Relaxed structures from a DFT study of one W atom on free-standing monolayer 1H-WSe2 with a vacancy of one W and three of its Se neighbours (cut from the upper face)

They can include metastable forms and reference structures, such as a clean host or a free molecule. Learned potentials proposed many of the starting structures, and made any amorphous part.

A slab (Se51W27, net moment 2 μB), relaxed in r2SCAN+rVV10:
78
Lattice="14.8463 8.5715 0 -14.8463 8.5715 0 0 0 17" pbc="T T F"
Se -1.628 4.883 6.714
Se 9.829 7.586 6.714
Se 0.079 1.842 6.758
Se -3.243 1.903 6.814
Se 1.698 4.777 6.828
Se -3.263 13.33 6.827
Se -1.529 16.199 6.756
Se -4.937 4.739 6.917
Se 4.955 4.76 6.882
Se -9.93 7.628 6.936
Se -6.593 7.61 6.937
Se 6.597 7.646 6.89
Se -3.297 7.653 6.89
Se 0.038 7.69 6.861
Se 3.327 7.655 6.893
Se -11.564 10.434 6.864
Se -8.254 10.463 6.913
Se -4.94 10.479 6.893
Se -1.619 10.517 6.881
Se 1.685 10.534 6.912
Se 4.986 10.522 6.936
Se 8.3 10.523 6.917
Se -6.615 13.311 6.862
Se 0.055 13.414 6.862
Se 3.302 13.403 6.935
Se -8.246 4.792 6.981
W 1.604 2.869 8.448
W -1.474 3.009 8.351
W 11.53 8.388 8.351
W -1.656 14.364 8.447
W -4.815 2.81 8.531
W -3.247 5.708 8.519
W 0.016 5.734 8.472
W 3.307 5.728 8.539
W 6.608 5.723 8.537
W 9.914 5.736 8.472
W -1.625 8.604 8.537
W 8.306 8.575 8.519
W -3.281 11.461 8.538
W 4.925 2.865 8.555
W -6.556 5.715 8.614
W -9.93 5.764 8.628
W -11.534 8.637 8.604
W -8.252 8.568 8.592
W -4.935 8.59 8.575
W 1.677 8.61 8.555
W 4.966 8.596 8.575
W -6.591 11.431 8.555
W 6.646 11.437 8.614
W 0.008 11.491 8.554
W 3.327 11.479 8.591
W 1.625 14.286 8.602
W -0.779 0.48 8.658
Se -13.612 7.889 9.648
Se -2.648 1.559 10.098
Se 3.183 1.973 10.219
Se -4.836 4.703 10.218
Se -1.567 4.732 10.153
Se 1.603 4.731 10.159
Se 4.955 4.778 10.211
Se 8.284 4.789 10.181
Se -3.259 7.614 10.202
Se 0.021 7.621 10.181
Se 3.306 7.623 10.224
Se 6.65 7.633 10.202
Se 9.991 7.608 10.153
Se -8.261 10.503 10.226
Se -4.922 10.514 10.223
Se -1.634 10.509 10.209
Se 1.646 10.52 10.225
Se 8.382 10.454 10.219
Se -3.269 13.435 10.157
Se -0.091 13.446 10.218
Se -8.23 4.782 10.273
Se -6.57 7.636 10.26
Se -9.941 7.694 10.286
Se 4.975 10.49 10.26
Se 3.238 13.379 10.285

A slab (Se51W27, net moment 2 μB), relaxed in r2SCAN+rVV10:
78
Lattice="14.8463 8.5715 0 -14.8463 8.5715 0 0 0 17" pbc="T T F"
Se 12.971 7.584 6.531
Se -1.68 4.773 6.847
Se 9.793 7.655 6.834
Se 11.492 10.493 6.828
Se -3.371 13.304 6.796
Se 1.663 4.764 6.864
Se 4.905 4.759 6.939
Se 8.177 4.762 6.897
Se -3.327 7.651 6.924
Se -0.006 7.659 6.914
Se 3.288 7.671 6.943
Se 6.558 7.657 6.943
Se -11.582 10.374 6.922
Se -8.294 10.467 6.949
Se -4.982 10.479 6.929
Se -1.624 10.572 6.916
Se 0.112 13.723 6.907
Se -8.27 4.796 7.035
Se -4.975 4.778 6.968
Se -9.999 7.596 7.015
Se -6.648 7.623 6.98
Se 4.938 10.531 7.012
Se 8.221 10.527 6.969
Se 1.656 10.586 6.964
Se 3.334 13.391 7.014
Se 0.067 1.518 7.382
W 0.156 16.173 7.997
W -1.668 2.857 8.437
W 11.552 8.508 8.38
W -1.847 14.404 8.421
W 1.686 2.909 8.524
W -0.011 5.689 8.538
W 9.875 5.738 8.503
W -4.917 2.845 8.6
W 4.893 2.845 8.601
W -3.283 5.729 8.586
W 3.252 5.742 8.593
W 6.564 5.734 8.586
W -8.299 8.589 8.643
W -4.969 8.591 8.609
W -1.667 8.625 8.562
W 1.631 8.629 8.592
W 4.933 8.595 8.633
W 8.241 8.593 8.595
W -6.632 11.448 8.589
W -3.317 11.488 8.558
W -0.005 11.571 8.593
W -9.921 5.735 8.723
W -6.594 5.734 8.662
W -11.68 8.537 8.655
W 3.29 11.488 8.687
W 6.604 11.452 8.679
W 1.817 14.35 8.743
Se 11.731 10.325 10.148
Se -1.621 4.68 10.193
Se 1.595 4.755 10.241
Se 4.908 4.775 10.248
Se 8.247 4.804 10.221
Se -3.285 7.644 10.247
Se -0.031 7.619 10.206
Se 9.997 7.627 10.172
Se -4.951 10.526 10.246
Se -1.646 10.555 10.217
Se -3.32 13.446 10.205
Se -0.128 13.522 10.181
Se 1.311 16.359 10.201
Se 3.169 1.91 10.272
Se -4.893 4.751 10.278
Se 3.255 7.643 10.27
Se 6.606 7.625 10.272
Se -9.988 7.695 10.325
Se -6.611 7.66 10.303
Se -8.285 10.517 10.274
Se 1.575 10.541 10.272
Se 4.946 10.478 10.328
Se 8.301 10.472 10.295
Se -8.218 4.784 10.354
Se 3.33 13.337 10.469

A slab (Se51W27, net moment 2 μB), relaxed in r2SCAN+rVV10:
78
Lattice="14.8463 8.5715 0 -14.8463 8.5715 0 0 0 17" pbc="T T F"
Se -3.4 1.962 6.577
Se -1.643 4.718 6.836
Se -5.017 4.793 6.847
Se 9.94 7.637 6.836
Se 8.187 10.52 6.846
Se -0.023 1.802 6.854
Se 1.637 4.699 6.919
Se 4.921 4.747 6.946
Se 8.26 4.785 6.947
Se -6.662 7.65 6.949
Se -3.32 7.628 6.926
Se -0.014 7.597 6.947
Se 6.579 7.633 6.925
Se 13.274 7.691 6.855
Se -11.607 10.369 6.939
Se -1.65 10.508 6.946
Se 4.89 10.516 6.949
Se -3.251 13.375 6.919
Se 0.064 13.439 6.94
Se -8.329 4.808 6.951
Se -10.051 7.636 6.992
Se 3.274 7.611 6.951
Se -8.278 10.489 6.96
Se -4.955 10.502 6.951
Se 1.624 10.496 6.96
Se 3.207 13.458 6.992
W -1.851 2.682 8.367
W -4.91 2.834 8.414
W 11.598 8.834 8.368
W 1.597 2.751 8.536
W -3.305 5.643 8.52
W 8.307 8.612 8.519
W -1.585 14.384 8.536
W 4.902 2.843 8.615
W -0.032 5.631 8.571
W -6.633 5.72 8.585
W 3.264 5.686 8.605
W 6.591 5.731 8.595
W 9.954 5.784 8.57
W -8.314 8.591 8.627
W -4.973 8.577 8.601
W -1.667 8.569 8.595
W 1.625 8.565 8.615
W 4.932 8.589 8.601
W -6.605 11.453 8.615
W -3.293 11.473 8.605
W -0.012 11.476 8.615
W 3.249 11.476 8.627
W 6.576 11.456 8.585
W -0.112 0.065 8.664
W -9.966 5.753 8.651
W -11.749 8.501 8.673
W 1.609 14.496 8.673
Se -1.707 4.512 10.138
Se 10.084 7.794 10.138
Se 1.576 4.644 10.229
Se -4.92 4.666 10.163
Se 8.286 4.826 10.246
Se -3.314 7.547 10.222
Se -0.037 7.554 10.247
Se 6.653 7.668 10.221
Se 8.345 10.498 10.163
Se -3.235 13.456 10.229
Se 3.195 1.875 10.272
Se -8.269 4.774 10.271
Se 4.933 4.765 10.264
Se -6.626 7.62 10.263
Se 3.282 7.605 10.268
Se -10.001 7.67 10.303
Se 13.226 9.504 10.329
Se -8.276 10.501 10.279
Se -4.945 10.498 10.267
Se -1.661 10.489 10.264
Se 1.614 10.488 10.279
Se 4.934 10.499 10.263
Se -0.027 13.439 10.272
Se 3.203 13.397 10.303
Se -13.424 7.751 10.423

A slab (Se51W27, net moment 2 μB), relaxed in r2SCAN+rVV10:
78
Lattice="14.8463 8.5715 0 -14.8463 8.5715 0 0 0 17" pbc="T T F"
Se -0.001 1.871 6.661
Se -13.228 7.637 6.661
Se 13.225 7.637 6.661
Se -3.273 1.89 6.904
Se 3.271 1.889 6.905
Se -1.659 4.74 6.935
Se 1.657 4.74 6.935
Se -9.913 7.638 6.934
Se 9.911 7.638 6.934
Se -3.277 13.337 6.934
Se 3.275 13.337 6.934
Se -0.001 13.365 6.904
Se -4.942 4.738 7.02
Se 4.939 4.738 7.02
Se -8.233 4.753 7.001
Se 8.231 4.753 7.001
Se -6.6 7.617 7.025
Se -3.297 7.621 7.026
Se -0.001 7.638 7.002
Se 3.295 7.621 7.026
Se 6.597 7.617 7.025
Se -8.274 10.482 7.02
Se -4.952 10.478 7.025
Se -1.633 10.496 7.02
Se 1.631 10.496 7.02
Se 4.95 10.478 7.025
Se 8.272 10.482 7.02
W -0.002 0 8.285
W -1.496 2.735 8.482
W 1.493 2.735 8.482
W -11.731 8.498 8.482
W 11.73 8.499 8.482
W -1.622 14.482 8.482
W 1.621 14.481 8.482
W -9.936 5.737 8.605
W -0.001 5.671 8.605
W 9.934 5.737 8.605
W -4.874 2.814 8.662
W 4.872 2.813 8.661
W -6.596 5.702 8.681
W -3.28 5.679 8.66
W 3.278 5.679 8.66
W 6.593 5.702 8.681
W -8.29 8.572 8.659
W -4.95 8.572 8.692
W -1.642 8.582 8.682
W 1.639 8.582 8.682
W 4.948 8.572 8.692
W 8.288 8.572 8.659
W -6.612 11.432 8.681
W 6.61 11.432 8.681
W -3.279 11.465 8.659
W -0.001 11.517 8.662
W 3.277 11.465 8.659
Se -3.006 1.735 10.214
Se 3.004 1.735 10.214
Se -1.582 4.601 10.235
Se 1.581 4.601 10.235
Se -10.071 7.641 10.234
Se 10.07 7.641 10.234
Se -3.195 13.473 10.234
Se 3.193 13.473 10.235
Se -0.001 13.674 10.214
Se -4.911 4.718 10.332
Se 4.909 4.718 10.332
Se -8.294 4.788 10.316
Se 8.292 4.788 10.316
Se -6.632 7.618 10.339
Se -3.283 7.592 10.339
Se -0.001 7.567 10.317
Se 3.281 7.592 10.339
Se 6.63 7.618 10.339
Se -8.307 10.465 10.332
Se -4.935 10.506 10.339
Se -1.632 10.533 10.332
Se 1.63 10.533 10.332
Se 4.933 10.506 10.339
Se 8.304 10.465 10.332

A slab (Se51W27), relaxed in r2SCAN+rVV10:
78
Lattice="14.8463 8.5715 0 -14.8463 8.5715 0 0 0 17" pbc="T T F"
Se -1.643 4.86 6.715
Se 9.816 7.564 6.715
Se 0.065 1.819 6.759
Se -3.257 1.88 6.817
Se 1.682 4.755 6.828
Se -3.277 13.308 6.828
Se -1.543 16.177 6.759
Se -4.952 4.716 6.917
Se 4.941 4.74 6.882
Se -9.946 7.607 6.936
Se -6.609 7.588 6.936
Se -3.312 7.63 6.89
Se 3.312 7.634 6.893
Se 6.583 7.625 6.89
Se 0.023 7.668 6.861
Se -11.578 10.414 6.863
Se -8.269 10.441 6.912
Se -4.955 10.458 6.893
Se -1.634 10.494 6.882
Se 1.669 10.512 6.912
Se 4.971 10.501 6.936
Se 8.285 10.502 6.917
Se -6.629 13.29 6.861
Se 0.038 13.391 6.863
Se 3.286 13.381 6.936
Se -8.262 4.77 6.98
W 1.589 2.848 8.449
W -1.487 2.987 8.353
W 11.516 8.366 8.353
W -1.672 14.343 8.449
W -4.83 2.789 8.531
W -3.262 5.686 8.519
W 0.001 5.713 8.472
W 3.292 5.706 8.539
W 6.594 5.701 8.537
W 9.899 5.714 8.472
W -1.641 8.582 8.537
W 8.291 8.553 8.519
W -3.296 11.438 8.539
W 4.911 2.845 8.554
W -9.945 5.742 8.628
W -6.571 5.693 8.614
W -8.267 8.547 8.591
W -11.55 8.618 8.603
W -4.95 8.568 8.574
W 1.662 8.588 8.555
W 4.951 8.574 8.574
W -6.607 11.409 8.555
W 6.63 11.415 8.614
W -0.008 11.467 8.554
W 3.311 11.458 8.591
W 1.608 14.265 8.603
W -0.793 0.458 8.66
Se -13.626 7.866 9.652
Se -2.66 1.536 10.1
Se 3.169 1.953 10.219
Se -4.852 4.681 10.219
Se -1.581 4.71 10.154
Se 1.588 4.71 10.159
Se 4.94 4.757 10.21
Se -3.274 7.591 10.202
Se 0.006 7.599 10.181
Se 3.291 7.601 10.223
Se 6.635 7.611 10.202
Se 9.977 7.586 10.154
Se 8.367 10.433 10.219
Se -8.276 10.482 10.225
Se -4.938 10.492 10.223
Se -1.65 10.486 10.21
Se 1.631 10.497 10.225
Se -6.578 13.338 10.181
Se -3.285 13.413 10.159
Se -0.107 13.422 10.219
Se -8.245 4.76 10.272
Se -6.586 7.614 10.259
Se -9.957 7.673 10.285
Se 4.96 10.468 10.259
Se 3.223 13.358 10.285

A slab (Se51W27, net moment 2 μB), relaxed in r2SCAN+rVV10:
78
Lattice="14.8463 8.5715 0 -14.8463 8.5715 0 0 0 17" pbc="T T F"
Se -0.066 2.109 6.532
Se -3.324 1.935 6.826
Se -1.716 4.825 6.832
Se 1.656 4.827 6.796
Se 9.891 7.63 6.845
Se 4.895 4.681 6.915
Se -3.335 7.625 6.941
Se 3.297 7.635 6.928
Se 6.574 7.616 6.922
Se -0.018 7.67 6.896
Se -11.812 10.173 6.906
Se -4.982 10.45 6.941
Se -1.652 10.505 6.937
Se 1.652 10.51 6.947
Se -6.619 13.308 6.912
Se -3.276 13.31 6.861
Se 0.089 13.404 6.92
Se -4.989 4.75 6.968
Se -9.913 7.55 7.012
Se -6.634 7.591 7.01
Se -8.323 10.405 6.963
Se 4.937 10.507 6.978
Se 8.238 10.48 6.966
Se 6.574 13.325 7.033
Se 3.285 13.422 7.014
Se -1.264 16.316 7.38
W -13.911 8.91 7.994
W -1.576 2.876 8.379
W 1.466 2.959 8.421
W 11.557 8.579 8.435
W -0.015 5.711 8.502
W -1.658 14.218 8.522
W -4.914 14.298 8.536
W -3.305 5.699 8.593
W 3.256 5.689 8.557
W 6.561 5.692 8.56
W 8.261 8.539 8.584
W -4.959 8.563 8.631
W -1.667 8.581 8.585
W 1.634 8.58 8.588
W 4.939 8.569 8.608
W -10.007 11.352 8.592
W -6.64 11.406 8.59
W -3.329 11.445 8.591
W 9.941 11.398 8.598
W 0 11.473 8.6
W 3.276 11.454 8.642
W -6.599 5.688 8.677
W -11.501 8.383 8.743
W -8.287 8.54 8.686
W 6.601 11.404 8.66
W 4.936 14.286 8.722
W 1.63 14.408 8.654
Se -3.059 1.811 10.147
Se 3.09 1.91 10.18
Se -1.59 4.662 10.171
Se 1.558 4.713 10.204
Se 4.9 4.709 10.216
Se 8.25 4.779 10.204
Se -0.02 7.588 10.22
Se 3.273 7.586 10.245
Se 6.601 7.584 10.245
Se 10.001 7.625 10.19
Se -13.496 7.819 10.199
Se -1.664 10.495 10.246
Se -3.304 13.373 10.238
Se -4.902 4.708 10.293
Se -6.584 7.61 10.326
Se -3.283 7.599 10.271
Se 8.303 10.423 10.276
Se -8.323 10.498 10.271
Se -4.975 10.492 10.268
Se 1.613 10.478 10.272
Se 4.924 10.456 10.302
Se -0.052 13.433 10.271
Se 3.206 13.363 10.323
Se 6.611 13.286 10.352
Se -9.868 7.579 10.468

A slab (Se51W27, net moment 2 μB), relaxed in r2SCAN+rVV10:
78
Lattice="14.8463 8.5715 0 -14.8463 8.5715 0 0 0 17" pbc="T T F"
Se 0.087 1.763 6.683
Se -1.483 16.186 6.683
Se -1.664 4.733 6.804
Se 1.655 4.732 6.833
Se 9.916 7.645 6.803
Se -3.27 13.344 6.834
Se -3.251 1.877 6.863
Se -4.998 4.754 6.888
Se 4.928 4.754 6.887
Se 8.228 4.762 6.875
Se -6.671 7.617 6.941
Se -3.332 7.599 6.909
Se -0.011 7.637 6.875
Se 3.293 7.643 6.9
Se 6.6 7.658 6.908
Se -11.607 10.391 6.897
Se -8.291 10.466 6.913
Se -4.972 10.469 6.901
Se -1.654 10.498 6.888
Se 1.636 10.519 6.914
Se 4.913 10.54 6.941
Se 8.231 10.523 6.888
Se 0.044 13.427 6.898
Se -8.312 4.799 6.968
Se -10.068 7.634 6.971
Se 3.201 13.474 6.971
W -1.436 2.747 8.389
W 11.749 8.442 8.389
W -0.25 0.144 8.546
W -4.934 2.849 8.507
W 1.542 2.797 8.454
W -3.306 5.637 8.536
W -0.023 5.675 8.489
W 3.274 5.707 8.538
W 6.589 5.725 8.544
W 9.92 5.754 8.489
W -1.663 8.574 8.545
W 8.311 8.615 8.535
W -3.305 11.454 8.539
W -1.651 14.409 8.454
W 4.901 2.855 8.563
W -6.62 5.712 8.608
W -9.977 5.76 8.642
W -11.794 8.531 8.62
W -8.331 8.588 8.602
W -4.98 8.567 8.575
W 1.63 8.585 8.56
W 4.937 8.601 8.574
W -6.62 11.439 8.56
W 6.589 11.449 8.607
W -0.022 11.471 8.564
W 3.244 11.492 8.602
W 1.561 14.52 8.62
Se -1.604 4.586 10.13
Se 1.578 4.682 10.149
Se 10.073 7.667 10.13
Se 3.15 1.913 10.19
Se -4.913 4.699 10.223
Se 4.926 4.774 10.21
Se 8.275 4.805 10.188
Se -3.301 7.57 10.2
Se -0.024 7.573 10.188
Se 3.276 7.612 10.218
Se 6.64 7.645 10.199
Se -8.29 10.506 10.237
Se -4.955 10.499 10.218
Se -1.671 10.49 10.211
Se 1.604 10.497 10.238
Se 8.32 10.476 10.223
Se -3.266 13.435 10.15
Se -0.082 13.459 10.191
Se -1.99 1.149 10.261
Se -8.285 4.783 10.276
Se -6.639 7.635 10.252
Se -10.048 7.695 10.267
Se -13.551 7.824 10.317
Se 4.915 10.503 10.251
Se 3.159 13.426 10.267

A slab (Se51W27, net moment 2 μB), relaxed in r2SCAN+rVV10:
78
Lattice="14.8463 8.5715 0 -14.8463 8.5715 0 0 0 17" pbc="T T F"
Se 0.097 1.786 6.684
Se -1.494 16.174 6.683
Se -3.241 1.877 6.848
Se -1.643 4.709 6.867
Se 1.667 4.716 6.881
Se 4.946 4.75 6.925
Se 8.25 4.762 6.913
Se -3.309 7.603 6.936
Se 0.005 7.626 6.913
Se 3.308 7.628 6.941
Se 6.612 7.644 6.936
Se 9.951 7.648 6.867
Se -11.598 10.411 6.938
Se -8.269 10.463 6.945
Se -4.947 10.473 6.94
Se -1.636 10.492 6.925
Se 1.655 10.51 6.945
Se -3.246 13.35 6.881
Se 0.036 13.418 6.938
Se -4.957 4.738 6.958
Se -8.29 4.792 6.996
Se -10.045 7.636 6.998
Se -6.641 7.611 6.973
Se 4.939 10.525 6.973
Se 8.27 10.503 6.958
Se 3.216 13.461 6.998
W -0.071 0.046 8.431
W -1.476 2.717 8.439
W 11.76 8.499 8.438
W 1.525 2.778 8.497
W 0.005 5.667 8.532
W 9.946 5.741 8.532
W -1.638 14.442 8.497
W -4.864 2.814 8.598
W 4.92 2.85 8.595
W -6.602 5.706 8.637
W -3.275 5.669 8.581
W 3.291 5.689 8.58
W 6.606 5.721 8.583
W -11.769 8.55 8.64
W -8.307 8.582 8.63
W -4.953 8.566 8.61
W -1.647 8.57 8.583
W 1.647 8.58 8.595
W 4.956 8.586 8.61
W 8.304 8.581 8.581
W -6.602 11.436 8.595
W 6.609 11.444 8.637
W -3.276 11.457 8.58
W -0.003 11.465 8.595
W 3.265 11.483 8.63
W 1.562 14.497 8.64
W -9.962 5.757 8.664
Se -3.003 1.739 10.168
Se 3.17 1.908 10.227
Se -1.577 4.602 10.168
Se 1.593 4.662 10.198
Se 8.293 4.797 10.226
Se -3.28 7.585 10.249
Se -0.003 7.571 10.226
Se 6.642 7.628 10.249
Se 10.077 7.645 10.167
Se -3.236 13.44 10.198
Se -0.063 13.452 10.227
Se -4.897 4.718 10.267
Se -8.267 4.779 10.305
Se 4.945 4.761 10.25
Se -6.618 7.63 10.282
Se 3.291 7.602 10.253
Se -10.029 7.688 10.291
Se -13.528 7.816 10.317
Se -8.27 10.495 10.27
Se -4.933 10.5 10.253
Se -1.646 10.488 10.25
Se 1.627 10.495 10.27
Se 4.935 10.496 10.282
Se 8.317 10.462 10.267
Se 3.179 13.421 10.291
